Relaxed structures from a DFT study of interstitial H near the interface of HfO2/SiO2 on Si(110)

They can include metastable forms and reference structures, such as a clean host or a free molecule. Learned potentials proposed many of the starting structures, and made any amorphous part.

A periodic cell (H5Hf34O130Si122, charge -1), relaxed in r2SCAN:
291
Lattice="10.8885 0 0 0 11.549 0 -0.6497 0.8591 35.8661" pbc="T T T"
Si 2.408 5.846 0.181
Si 6.773 3.976 0.324
Si 7.94 6.094 0.256
Si 1.188 7.902 0.323
Si 2.553 9.855 0.269
Si 7.841 9.926 0.312
Si 6.506 0.33 0.521
Si 8.083 2.033 0.521
Si 2.571 2.118 0.468
Si 1.106 3.936 0.544
Si 1.219 0.204 0.568
Si 3.952 5.979 2.071
Si 5.374 7.901 2.075
Si 5.352 4.061 2.249
Si 9.312 5.97 2.23
Si 3.916 9.763 2.222
Si 9.307 9.841 2.232
Si 10.705 7.904 2.273
Si 5.174 0.193 2.393
Si 9.433 2.091 2.413
Si 3.931 2.169 2.37
Si 10.682 4.057 2.444
Si 10.748 0.153 2.454
Si 2.598 5.981 4.097
Si 6.595 7.881 4.123
Si 6.639 0.172 4.232
Si 6.659 4.069 4.209
Si 8.006 5.997 4.186
Si 1.186 7.881 4.193
Si 2.573 9.78 4.185
Si 7.988 9.787 4.188
Si 1.251 0.174 4.293
Si 2.543 2.15 4.263
Si 7.978 2.111 4.252
Si 1.211 4.082 4.295
Si 5.279 0.189 6.142
Si 10.722 0.183 6.15
Si 5.286 4.059 6.123
Si 3.913 5.976 6.086
Si 9.354 5.982 6.124
Si 5.287 7.884 6.083
Si 10.739 7.886 6.139
Si 3.934 9.801 6.121
Si 9.353 9.802 6.127
Si 3.937 2.13 6.151
Si 9.367 2.123 6.17
Si 10.722 4.064 6.209
Si 7.989 5.982 8.037
Si 6.605 7.886 8.025
Si 1.223 11.736 8.026
Si 6.63 0.198 8.064
Si 2.573 2.126 8.069
Si 7.999 2.126 8.1
Si 1.208 4.046 8.134
Si 6.636 4.049 8.055
Si 2.579 5.96 8.062
Si 1.224 7.898 8.057
Si 2.584 9.816 8.063
Si 7.976 9.803 8.057
Si 9.409 5.994 9.909
Si 10.696 11.726 9.869
Si 3.891 2.135 10.023
Si 9.401 2.12 10.014
Si 5.309 4.025 10.005
Si 3.914 5.929 10.032
Si -0.14 7.915 9.97
Si 5.248 7.883 9.956
Si 3.909 9.823 10.034
Si 9.348 9.813 9.975
Si 5.27 11.75 9.985
Si -0.164 4.07 10.069
Si 6.85 4.019 11.817
Si 8.088 5.994 11.808
Si 6.698 7.874 11.79
Si 1.117 11.733 11.757
Si 2.365 2.169 11.856
Si 1.24 7.868 11.883
Si 8.031 9.82 11.945
Si 6.667 11.77 11.869
Si 8.111 2.057 11.988
Si 2.544 5.94 11.992
Si 2.518 9.845 11.977
Si 1.025 4.07 12.13
Si 5.367 4.095 13.543
Si 5.148 0.437 13.622
Si 3.823 2.339 13.61
Si 5.378 8.003 13.688
Si -0.131 11.71 13.712
Si 4.062 6.003 13.811
Si 9.282 5.999 13.816
Si -0.073 7.787 13.795
Si 9.486 9.688 13.847
Si 4.092 9.922 13.756
Si 9.224 1.898 14.122
Si 10.446 3.993 14.161
O 1.237 11.845 14.689
H 5.849 0.705 14.882
H 8.292 6.216 14.91
O 6.349 8.331 14.978
O 3.275 2.776 15.146
O 5.624 3.95 15.219
O 0.839 7.816 15.204
O 3.495 5.475 15.308
O 8.754 9.339 15.299
O 8.239 1.479 15.415
O 3.849 9.713 15.39
O 0.256 4.231 15.675
Si 4.095 4.029 15.855
Si 7.272 9.229 15.943
O 6.838 10.787 16.131
Si 1.245 11.539 16.262
O 0.416 10.159 16.43
Si 7.607 0.587 16.635
Si 0.918 8.627 16.59
Si 3.44 9.918 16.915
O 0.497 1.164 17.02
O 2.688 11.357 16.959
Si -0.131 4.508 17.207
O 2.412 8.686 17.218
O 4.038 3.923 17.449
O 9.404 5.397 17.366
O 7.19 8.492 17.367
O 6.524 1.418 17.54
O -0.054 8.012 17.699
O 8.781 11.657 17.655
O 1.06 5.258 18.016
O 10.408 3.178 18.057
O 4.529 9.93 18.118
Si 0.469 1.937 18.414
Si 8.638 5.764 18.719
O 7.046 5.888 18.654
O 1.929 2.323 19.023
Si 6.506 1.807 19.122
O 8.976 7.338 19.183
Hf 6.846 7.944 19.193
Si 10.477 8.006 19.253
O 7.303 3.171 19.355
Hf 3.647 3.72 19.362
Hf 9.116 11.14 19.508
Si 1.247 5.549 19.622
O -0.114 1.019 19.655
O 4.766 7.911 19.678
Si 4.221 9.489 19.67
O 4.998 2.063 19.765
O 2.833 5.586 19.861
O 7.71 9.629 19.897
O 7.253 0.619 19.988
O 0.58 6.987 20.014
O 10.378 9.45 19.981
O 8.994 4.993 20.102
O 2.726 9.812 20.138
O 0.575 4.368 20.495
O 5.018 4.787 20.513
Hf 6.993 4.559 20.738
O 5.224 10.128 20.765
O 6.697 6.727 21.026
Hf 1.606 1.478 21.087
O 2.992 2.969 21.157
Hf 4.482 6.645 21.432
O 9.031 11.302 21.547
Hf 6.907 10.774 21.624
O 3.171 12.041 21.801
Hf 10.091 4.669 21.937
Hf 4.582 2.117 22.007
O 3.08 7.973 22.023
O 0.719 11.21 22.003
O 6.385 3.067 22.07
O 9.541 7.452 22.102
Hf 9.989 9.441 22.242
Hf 2.485 10.007 22.151
O 8.068 5.031 22.545
O 7.793 9.219 22.612
O 5.649 12.015 22.64
O 9.443 2.882 22.693
O 1.012 2.173 22.844
O 3.393 5.583 22.812
Hf 7.727 7.135 22.823
O 0.515 5.554 23.006
O 0.941 8.791 22.956
O 5.598 7.418 23.115
Hf 10.135 0.888 23.243
Hf 1.776 6.988 23.464
O 3.744 2.902 23.744
Hf 7.575 2.921 23.758
O 3.778 10.028 23.772
O 8.226 0.986 23.895
O 9.791 10.499 23.904
O 5.964 4.699 24.455
Hf 3.999 4.849 24.558
Hf 4.874 8.502 24.643
O 6.284 10.133 24.632
Hf 4.968 11.685 24.597
O 6.037 1.89 24.792
Hf 1.901 2.303 24.767
O 8.325 6.743 24.76
O 3.325 7.137 24.84
O 0.179 1.154 25.024
O 3.126 0.772 25.274
O 2.067 4.286 25.293
O 0.682 6.816 25.365
Hf 8.274 10.539 25.416
O 7.946 3.533 25.654
Hf 7.139 5.461 26.024
O 5.852 7.096 26.014
O 9.718 9.221 26.01
Hf 9.794 7.341 26.128
O 8.865 12.03 26.491
O 4.513 9.257 26.625
Hf 6.422 2.362 26.743
O 3.873 5.436 26.668
O 5.284 11.825 26.654
Hf 1.731 5.693 26.833
O 1.587 2.049 26.9
O 7.366 9.816 27.066
Hf -0.115 12.069 27.064
O 4.379 2.582 27.185
O 8.569 6.148 27.337
Hf 3.249 0.799 27.433
O 6.208 4.297 27.404
O 1.726 10.846 27.396
Hf 4.458 7.356 27.491
O 0.129 4.661 27.574
O 2.446 7.566 27.627
O -0.113 7.396 27.978
Hf 5.745 10.212 27.953
Hf 1.098 9.047 28.279
Hf 4.382 4.189 28.438
O 6.795 1.714 28.536
O -0.447 1.755 28.495
O 2.442 4.561 28.493
O 10.351 10.444 28.47
Hf 1.02 3.044 28.723
Hf 9.755 5.667 28.992
O 5.381 8.504 28.96
O 4.295 11.448 29.027
O 4.885 6.065 29.051
O 2.618 1.831 29.273
O 7.976 11.308 29.596
O 8.236 4.621 29.736
Si 9.433 10.622 29.808
Si 7.286 1.183 29.967
O 0.172 4.34 30.14
O 1.673 8.971 30.095
O 4.66 3.299 30.318
O 9.068 9.153 30.269
Hf 4.084 1.149 30.618
O 8.335 2.191 30.639
O 9.746 6.762 30.631
Hf 5.337 7.202 30.678
O 6.015 0.929 30.921
O 10.324 11.45 30.862
Si 8.152 3.743 31.085
O 7.213 7.45 31.089
Si 8.758 7.891 31.211
O 3.941 8.386 31.338
Si 2.352 8.466 31.503
O 0.376 2.286 31.6
Si 0.029 3.877 31.712
Si 5.162 4.033 31.733
O 4.785 5.578 31.729
O 6.763 3.896 31.882
O 1.759 7.011 31.892
Si -0.278 0.87 32.114
O 9.369 4.085 32.118
O 3.263 11.746 32.108
H 6.341 10.375 32.269
O 1.088 4.628 32.663
O 9.031 8.369 32.726
O 1.972 9.48 32.686
O 4.403 3.059 32.808
H 6.332 9.848 32.795
O 9.245 1.096 32.935
Si 2.25 11.006 33.141
O 0.826 11.755 33.062
Si 1.255 6.176 33.178
O -0.222 6.6 33.642
Si 9.572 7.696 34.08
Si 8.939 1.105 34.523
Si 4.35 3.03 34.454
O 2.249 6.395 34.454
O 2.716 10.968 34.694
O 8.145 2.464 34.932
O 2.803 3.048 34.923
O 5.119 4.385 34.923
O 8.393 6.946 34.875
O 8.151 11.29 34.897
O 5.033 1.662 34.997
O -0.591 8.838 34.969
O -0.51 1.195 35.218
H -0.491 4.625 35.271
Si 5.866 8.823 35.859

A periodic cell (H5Hf34O130Si122, net moment 1 μB), relaxed in r2SCAN:
291
Lattice="10.8885 0 0 0 11.549 0 -0.6497 0.8591 35.8661" pbc="T T T"
Si 2.39 5.846 0.163
Si 2.534 9.861 0.244
Si 6.745 3.954 0.335
Si 8.008 5.988 0.259
Si 1.171 7.905 0.311
Si 6.746 7.972 0.321
Si 7.895 10.038 0.339
Si 6.484 0.372 0.517
Si 8.09 2.045 0.511
Si 2.576 2.131 0.462
Si 1.095 3.935 0.53
Si 1.221 0.225 0.552
Si 3.914 5.958 2.074
Si 5.292 7.904 2.175
Si 3.874 9.797 2.219
Si 5.344 4.066 2.266
Si 9.328 5.969 2.264
Si 10.713 7.907 2.275
Si 9.322 9.846 2.272
Si 5.169 0.201 2.397
Si 10.758 0.166 2.447
Si 9.425 2.092 2.413
Si 3.922 2.177 2.369
Si 10.689 4.046 2.443
Si 2.582 5.982 4.111
Si 6.628 0.181 4.241
Si 6.65 4.068 4.221
Si 7.996 5.992 4.2
Si 1.177 7.886 4.205
Si 6.601 7.887 4.165
Si 2.558 9.789 4.197
Si 7.98 9.801 4.208
Si 1.24 0.183 4.302
Si 7.974 2.114 4.255
Si 2.538 2.154 4.266
Si 1.2 4.083 4.305
Si 5.277 4.061 6.134
Si 3.903 5.976 6.095
Si 9.347 5.986 6.136
Si 5.269 7.888 6.105
Si 10.73 7.891 6.149
Si 3.923 9.809 6.13
Si 9.347 9.807 6.144
Si 5.269 0.195 6.151
Si 10.712 0.19 6.159
Si 3.926 2.134 6.158
Si 9.356 2.126 6.177
Si 10.712 4.065 6.218
Si 1.215 0.192 8.033
Si 7.98 5.984 8.046
Si 6.599 7.888 8.037
Si 6.621 0.202 8.073
Si 2.564 2.129 8.076
Si 7.99 2.129 8.107
Si 1.198 4.049 8.142
Si 6.628 4.051 8.064
Si 2.569 5.962 8.07
Si 1.217 7.901 8.066
Si 2.574 9.821 8.072
Si 7.965 9.808 8.068
Si 9.403 5.997 9.915
Si 10.686 11.729 9.873
Si 3.883 2.138 10.029
Si 9.393 2.123 10.019
Si 5.301 4.028 10.011
Si 3.906 5.931 10.038
Si -0.148 7.919 9.976
Si 5.238 7.886 9.962
Si 3.901 9.827 10.041
Si 9.34 9.816 9.983
Si 5.261 11.754 9.993
Si -0.172 4.073 10.075
Si 6.845 4.021 11.819
Si 8.081 5.997 11.813
Si 6.692 7.877 11.79
Si 1.11 11.734 11.759
Si 2.355 2.171 11.856
Si 1.234 7.871 11.886
Si 6.66 11.772 11.874
Si 8.104 2.059 11.993
Si 2.535 5.943 11.995
Si 2.511 9.847 11.982
Si 8.023 9.823 11.952
Si 1.017 4.073 12.135
Si 5.358 4.098 13.54
Si 5.14 0.442 13.626
Si 3.814 2.343 13.608
Si 5.372 8.006 13.689
Si -0.136 11.713 13.714
Si 4.056 6.008 13.812
Si 9.275 6.001 13.821
Si -0.078 7.786 13.799
Si 4.089 9.926 13.76
Si 9.485 9.69 13.853
Si 9.219 1.9 14.127
Si 10.438 3.995 14.167
O 1.236 11.85 14.681
H 5.842 0.719 14.882
H 8.279 6.22 14.909
O 6.353 8.33 14.968
O 3.265 2.783 15.138
O 5.615 3.951 15.212
O 0.84 7.81 15.2
O 3.489 5.478 15.304
O 8.752 9.336 15.298
O 8.231 1.479 15.409
O 3.849 9.709 15.389
O 0.257 4.235 15.67
Si 4.088 4.032 15.855
Si 7.268 9.228 15.943
O 6.833 10.787 16.115
Si 1.244 11.539 16.256
O 0.418 10.156 16.409
Si 7.602 0.583 16.633
Si 0.917 8.625 16.586
Si 3.438 9.917 16.916
O 2.688 11.357 16.95
O 0.491 1.161 17.012
Si -0.129 4.509 17.206
O 2.41 8.685 17.214
O 4.033 3.922 17.445
O 9.405 5.397 17.359
O 7.184 8.49 17.362
O 6.518 1.414 17.533
O 8.777 11.649 17.645
O -0.06 8.015 17.691
O 10.408 3.177 18.049
O 1.064 5.258 18.011
O 4.528 9.931 18.114
Si 0.466 1.933 18.407
O 7.046 5.884 18.644
Si 8.637 5.76 18.714
O 1.927 2.316 19.015
Si 6.503 1.803 19.116
O 8.975 7.334 19.177
Hf 6.844 7.937 19.191
Si 10.474 8.006 19.247
O 7.301 3.166 19.347
Hf 3.641 3.718 19.36
Hf 9.112 11.137 19.503
O -0.119 1.015 19.646
Si 1.249 5.552 19.618
O 4.765 7.906 19.67
Si 4.22 9.484 19.666
O 4.994 2.059 19.757
O 2.835 5.588 19.858
O 7.706 9.624 19.892
O 7.248 0.613 19.979
O 0.582 6.991 20.006
O 10.374 9.449 19.974
O 8.993 4.987 20.094
O 2.722 9.805 20.13
O 0.577 4.37 20.488
O 5.017 4.779 20.508
Hf 6.993 4.552 20.732
O 5.22 10.121 20.764
O 6.696 6.72 21.018
Hf 1.604 1.469 21.077
O 2.987 2.963 21.149
Hf 4.479 6.638 21.421
O 9.028 11.297 21.541
Hf 6.905 10.766 21.618
O 3.171 12.034 21.791
Hf 10.091 4.663 21.931
Hf 4.583 2.11 21.99
O 3.079 7.967 22.02
O 0.717 11.204 21.995
O 6.385 3.06 22.063
O 9.54 7.446 22.093
Hf 2.482 10 22.143
Hf 9.988 9.434 22.235
O 8.069 5.026 22.538
O 7.791 9.212 22.607
O 5.65 12.012 22.633
O 9.44 2.874 22.686
O 1.008 2.168 22.832
O 3.392 5.576 22.803
Hf 7.728 7.127 22.817
O 0.939 8.785 22.95
O 0.512 5.55 23.003
O 5.597 7.406 23.106
Hf 10.132 0.881 23.233
Hf 1.775 6.983 23.458
O 3.748 2.893 23.733
Hf 7.574 2.914 23.752
O 3.777 10.024 23.761
O 8.225 0.977 23.893
O 9.789 10.492 23.898
O 5.971 4.689 24.448
Hf 4.005 4.836 24.54
Hf 4.871 8.496 24.625
O 6.281 10.13 24.627
Hf 4.964 11.681 24.582
Hf 1.898 2.297 24.748
O 6.041 1.882 24.795
O 8.328 6.739 24.757
O 3.322 7.128 24.838
O 0.177 1.15 25.014
O 3.121 0.769 25.261
O 2.069 4.28 25.276
O 0.676 6.815 25.365
Hf 8.271 10.543 25.406
O 7.952 3.525 25.649
Hf 7.143 5.453 26.015
O 5.856 7.089 26.003
O 9.716 9.228 26.011
Hf 9.789 7.347 26.125
O 8.86 12.033 26.489
O 4.505 9.245 26.607
O 5.267 11.813 26.642
Hf 6.437 2.35 26.74
O 3.88 5.421 26.653
Hf 1.737 5.683 26.809
O 1.588 2.049 26.888
O 7.365 9.823 27.066
Hf -0.118 12.067 27.052
O 4.388 2.57 27.18
O 8.569 6.145 27.335
Hf 3.246 0.796 27.413
O 6.219 4.283 27.402
O 1.727 10.841 27.381
Hf 4.453 7.345 27.467
O 0.129 4.665 27.566
O 2.44 7.554 27.612
Hf 5.73 10.207 27.928
O -0.128 7.409 27.987
Hf 1.107 9.043 28.264
Hf 4.384 4.183 28.418
O 6.796 1.669 28.529
O -0.442 1.752 28.491
O 2.445 4.56 28.478
O 10.365 10.448 28.469
Hf 1.024 3.044 28.7
O 5.359 8.502 28.946
Hf 9.761 5.67 28.978
O 4.889 6.06 29.034
O 4.288 11.44 29.019
O 2.621 1.833 29.264
O 8.003 11.297 29.635
O 8.243 4.622 29.732
Si 9.466 10.625 29.816
Si 7.291 1.167 29.969
O 0.18 4.334 30.133
O 1.708 8.973 30.08
O 4.671 3.295 30.307
O 9.136 9.153 30.292
Hf 4.088 1.143 30.593
O 8.333 2.189 30.635
O 9.752 6.741 30.646
Hf 5.344 7.21 30.644
O 6.015 0.921 30.923
O -0.518 11.451 30.866
Si 8.159 3.741 31.076
O 7.217 7.48 31.058
Si 8.77 7.884 31.197
O 3.969 8.394 31.363
Si 2.376 8.474 31.487
O 0.404 2.291 31.62
Si 0.039 3.879 31.701
Si 5.175 4.04 31.71
O 4.802 5.586 31.715
O 6.773 3.897 31.883
O 1.784 7.018 31.884
Si -0.25 0.875 32.112
O 9.379 4.076 32.116
O 3.272 11.754 32.111
H 6.164 10.335 32.536
O 1.096 4.636 32.661
O 9.001 8.347 32.733
O 1.975 9.484 32.675
O 4.406 3.082 32.801
H 6.652 9.851 32.82
O 9.259 1.101 32.922
Si 2.258 11.007 33.13
O 0.833 11.76 33.094
Si 1.279 6.18 33.16
O -0.19 6.616 33.648
Si 9.577 7.681 34.067
Si 4.339 3.046 34.432
Si 8.956 1.153 34.499
O 2.265 6.4 34.453
O 2.736 10.94 34.691
O 8.125 2.489 34.911
O 2.796 3.058 34.914
O 5.101 4.398 34.932
O 8.41 6.892 34.861
O 8.191 11.326 34.913
O 5.022 1.679 34.991
O 10.253 8.832 34.986
O -0.509 1.281 35.215
H -0.507 4.617 35.262

A periodic cell (H5Hf34O130Si122, charge +1), relaxed in r2SCAN:
291
Lattice="10.8885 0 0 0 11.549 0 -0.6497 0.8591 35.8661" pbc="T T T"
Si 2.389 5.85 0.139
Si 8.029 5.945 0.238
Si 2.535 9.861 0.223
Si 6.726 3.938 0.338
Si 1.169 7.908 0.296
Si 7.907 10.09 0.343
Si 2.578 2.138 0.448
Si 1.224 0.23 0.537
Si 6.463 0.405 0.514
Si 8.099 2.049 0.495
Si 1.09 3.94 0.51
Si 6.919 7.977 0.568
Si 3.902 5.946 2.066
Si 5.265 7.902 2.221
Si 3.861 9.816 2.213
Si 5.342 4.069 2.274
Si 9.328 5.994 2.29
Si 10.73 7.912 2.272
Si 9.332 9.838 2.307
Si 5.168 0.205 2.403
Si 10.763 0.175 2.434
Si 9.419 2.095 2.407
Si 3.916 2.184 2.359
Si 10.684 4.045 2.421
Si 2.579 5.987 4.112
Si 6.622 0.191 4.247
Si 6.645 4.067 4.228
Si 7.991 5.989 4.217
Si 1.178 7.893 4.214
Si 6.617 7.894 4.208
Si 2.557 9.794 4.201
Si 7.978 9.813 4.23
Si 1.232 0.185 4.304
Si 7.975 2.118 4.255
Si 2.527 2.158 4.253
Si 1.185 4.098 4.298
Si 5.271 4.064 6.137
Si 3.894 5.977 6.099
Si 9.348 5.992 6.149
Si 5.252 7.894 6.122
Si 3.914 9.821 6.139
Si 5.261 0.204 6.156
Si 10.711 0.198 6.164
Si 3.912 2.143 6.155
Si 9.353 2.133 6.179
Si 10.711 4.069 6.219
Si 10.727 7.897 6.155
Si 9.349 9.817 6.162
Si 1.211 0.2 8.039
Si 6.597 7.896 8.046
Si 6.613 0.213 8.079
Si 2.559 2.136 8.079
Si 7.987 2.136 8.11
Si 1.194 4.055 8.146
Si 6.622 4.056 8.067
Si 2.562 5.968 8.074
Si 7.973 5.989 8.053
Si 1.213 7.909 8.072
Si 2.567 9.829 8.079
Si 7.957 9.817 8.076
Si 9.399 6.004 9.919
Si 10.678 11.736 9.875
Si 3.878 2.146 10.032
Si 9.388 2.131 10.024
Si 5.296 4.035 10.013
Si 3.901 5.937 10.04
Si -0.155 7.926 9.979
Si 5.229 7.893 9.966
Si 3.895 9.835 10.047
Si 9.333 9.825 9.99
Si 5.254 11.761 9.999
Si -0.178 4.08 10.078
Si 6.841 4.028 11.818
Si 8.076 6.003 11.816
Si 6.69 7.883 11.789
Si 1.105 11.74 11.759
Si 2.345 2.178 11.853
Si 1.229 7.878 11.886
Si 6.655 11.779 11.88
Si 8.099 2.065 11.996
Si 2.528 5.949 11.995
Si 8.018 9.83 11.959
Si 2.506 9.854 11.986
Si 1.009 4.08 12.138
Si 5.349 4.105 13.536
Si 5.131 0.451 13.63
Si 3.806 2.35 13.604
Si 5.368 8.012 13.688
Si -0.139 11.721 13.716
Si 4.051 6.016 13.812
Si 9.268 6.007 13.826
Si -0.082 7.789 13.803
Si 4.088 9.932 13.765
Si 9.486 9.696 13.859
Si 9.214 1.905 14.132
Si 10.431 4.001 14.173
O 1.237 11.863 14.67
H 5.835 0.737 14.883
H 8.268 6.228 14.908
O 6.36 8.333 14.953
O 3.254 2.793 15.127
O 5.607 3.955 15.203
O 0.844 7.806 15.193
O 3.484 5.484 15.297
O 8.752 9.336 15.297
O 8.224 1.481 15.403
O 3.853 9.703 15.388
O 0.258 4.24 15.664
Si 4.08 4.036 15.854
Si 7.266 9.23 15.942
O 6.83 10.79 16.096
Si 1.247 11.543 16.247
O 0.424 10.156 16.381
Si 7.599 0.581 16.631
Si 0.918 8.626 16.581
Si 3.439 9.918 16.917
O 2.692 11.361 16.935
O 0.489 1.16 17.003
Si -0.126 4.512 17.206
O 2.41 8.687 17.209
O 4.028 3.922 17.439
O 9.408 5.399 17.351
O 7.177 8.491 17.355
O 6.514 1.411 17.526
O 8.777 11.643 17.634
O -0.066 8.024 17.681
O 10.41 3.176 18.039
O 1.069 5.262 18.003
O 4.529 9.934 18.112
Si 0.466 1.932 18.401
O 7.047 5.884 18.634
Si 8.638 5.759 18.707
O 1.927 2.312 19.006
Si 6.502 1.801 19.111
O 8.976 7.333 19.169
Hf 6.844 7.933 19.19
Si 10.473 8.008 19.24
O 7.301 3.164 19.337
Hf 3.64 3.719 19.359
Hf 9.11 11.136 19.498
O -0.121 1.012 19.637
Si 1.253 5.557 19.611
O 4.993 2.057 19.75
O 4.766 7.905 19.662
Si 4.221 9.483 19.664
O 2.839 5.591 19.852
O 7.706 9.623 19.884
O 7.248 0.61 19.971
O 0.588 6.997 19.993
O 10.373 9.451 19.967
O 8.995 4.985 20.086
O 2.722 9.802 20.123
O 0.579 4.376 20.479
O 5.019 4.774 20.503
Hf 6.996 4.548 20.726
O 5.221 10.117 20.762
O 6.698 6.718 21.01
Hf 1.606 1.462 21.069
O 2.987 2.96 21.142
Hf 4.48 6.635 21.413
O 9.029 11.295 21.535
Hf 6.907 10.762 21.613
O 3.173 12.03 21.785
Hf 10.094 4.66 21.924
Hf 4.586 2.105 21.978
O 3.082 7.964 22.017
O 0.718 11.201 21.988
O 6.389 3.056 22.056
O 9.542 7.442 22.084
Hf 2.483 9.997 22.137
Hf 9.99 9.43 22.229
O 8.073 5.023 22.531
O 7.793 9.207 22.6
O 5.654 12.012 22.626
O 9.441 2.87 22.678
O 1.009 2.165 22.821
O 3.394 5.572 22.794
Hf 7.732 7.123 22.811
O 0.941 8.781 22.945
O 0.514 5.548 22.998
O 5.6 7.397 23.099
Hf 10.133 0.878 23.224
Hf 1.777 6.98 23.453
O 3.754 2.887 23.723
Hf 7.578 2.91 23.745
O 3.78 10.021 23.753
O 8.228 0.971 23.89
O 9.789 10.488 23.891
O 5.979 4.684 24.441
Hf 4.012 4.828 24.527
Hf 4.873 8.492 24.611
O 6.284 10.127 24.621
Hf 4.966 11.678 24.571
Hf 1.9 2.295 24.732
O 6.047 1.878 24.795
O 8.334 6.739 24.754
O 3.325 7.122 24.836
O 0.18 1.147 25.006
O 3.123 0.768 25.251
O 2.074 4.276 25.265
O 0.676 6.814 25.364
Hf 8.275 10.544 25.399
O 7.961 3.52 25.643
Hf 7.15 5.448 26.007
O 5.862 7.083 25.994
O 9.724 9.234 26.011
Hf 9.79 7.351 26.122
O 8.86 12.036 26.485
O 3.889 5.411 26.643
O 4.504 9.235 26.594
O 5.262 11.805 26.633
Hf 6.454 2.341 26.736
Hf 1.744 5.677 26.793
O 1.593 2.048 26.877
Hf -0.116 12.066 27.041
O 7.37 9.824 27.065
O 4.401 2.561 27.178
O 8.573 6.144 27.334
Hf 3.249 0.793 27.398
O 6.232 4.273 27.399
Hf 4.455 7.337 27.45
O 1.733 10.837 27.367
O 0.133 4.668 27.561
O 2.441 7.546 27.602
Hf 5.726 10.202 27.907
O -0.133 7.415 27.992
Hf 1.117 9.041 28.25
Hf 4.391 4.178 28.4
O 6.806 1.638 28.523
O -0.433 1.747 28.488
O 2.451 4.56 28.469
O -0.51 10.45 28.463
Hf 1.034 3.042 28.681
O 5.347 8.502 28.936
Hf 9.77 5.672 28.966
O 4.898 6.056 29.022
O 4.29 11.433 29.011
O 2.628 1.834 29.258
O 8.25 4.625 29.731
O 8.03 11.289 29.665
Si 9.496 10.627 29.817
Si 7.302 1.157 29.968
O 0.188 4.323 30.13
O 1.732 8.979 30.067
O 4.685 3.291 30.297
O 9.192 9.153 30.308
Hf 4.099 1.135 30.573
O 8.339 2.188 30.633
Hf 5.353 7.216 30.618
O 9.758 6.726 30.657
O 6.023 0.915 30.923
O -0.476 11.451 30.864
O 7.224 7.506 31.035
Si 8.167 3.74 31.07
Si 8.782 7.882 31.184
O 3.988 8.396 31.376
Si 2.393 8.481 31.471
O 0.423 2.292 31.65
Si 0.046 3.878 31.695
Si 5.188 4.045 31.689
O 4.818 5.59 31.706
O 6.783 3.896 31.886
O 1.797 7.024 31.872
Si -0.229 0.872 32.11
O 9.386 4.07 32.118
O 3.276 11.763 32.111
O 1.098 4.642 32.661
O 8.986 8.338 32.735
O 1.984 9.482 32.669
O 4.411 3.098 32.792
O 9.266 1.082 32.912
H 5.759 9.91 33.034
Si 1.295 6.185 33.142
H 6.499 9.86 33.097
Si 2.266 11.007 33.117
O 0.837 11.755 33.118
O -0.162 6.634 33.661
Si 9.587 7.683 34.053
Si 4.33 3.057 34.41
O 2.282 6.401 34.444
Si 8.964 1.164 34.479
O 2.754 10.926 34.686
O 8.113 2.488 34.893
O 2.79 3.066 34.902
O 5.089 4.406 34.938
O 8.429 6.872 34.86
O 8.205 11.333 34.924
O 5.013 1.692 34.989
O 10.229 8.837 34.995
O -0.515 1.308 35.216
H -0.506 4.61 35.242
